Relaxed crystal structures

KMnAlO4 (P2/m), relaxed in r2SCAN+U:
{"group": "P2/m", "cell": {"a": 4.893, "b": 2.883, "c": 6.483, "beta": 105.81}, "sites": [["K", "1a", 0, 0, 0], ["Mn", "1f", 0, 0.5, 0.5], ["Al", "1g", 0.5, 0, 0.5], ["O", "2m", 0.2213, 0, 0.6571], ["O", "2n", 0.2774, 0.5, 0.3445]]}

K2Mn5O10 (C2/m), relaxed in r2SCAN+U:
{"group": "C2/m", "cell": {"a": 13.415, "b": 2.898, "c": 10.067, "beta": 93.87}, "sites": [["K", "4i", 0.736, 0, 0.1728], ["Mn", "2a", 0, 0, 0], ["Mn", "4i", 0.4937, 0, 0.2657], ["Mn", "4i", 0.8417, 0, 0.4805], ["O", "4i", 0.4157, 0, 0.0519], ["O", "4i", 0.9382, 0, 0.8216], ["O", "4i", 0.9156, 0, 0.3267], ["O", "4i", 0.4066, 0, 0.5671], ["O", "4i", 0.2616, 0, 0.3975]]}

KMn3O6 (P2/m), relaxed in r2SCAN+U:
{"group": "P2/m", "cell": {"a": 9.55, "b": 2.883, "c": 9.736, "beta": 102.6}, "sites": [["K", "2n", 0.333, 0.5, 0.175], ["Mn", "1a", 0, 0, 0], ["Mn", "2n", 0.9923, 0.5, 0.2602], ["Mn", "2m", 0.7698, 0, 0.4698], ["Mn", "1h", 0.5, 0.5, 0.5], ["O", "2n", 0.8918, 0.5, 0.0556], ["O", "2m", 0.9005, 0, 0.8108], ["O", "2m", 0.8868, 0, 0.3017], ["O", "2n", 0.879, 0.5, 0.5709], ["O", "2n", 0.6437, 0.5, 0.3882], ["O", "2m", 0.6007, 0, 0.6055]]}
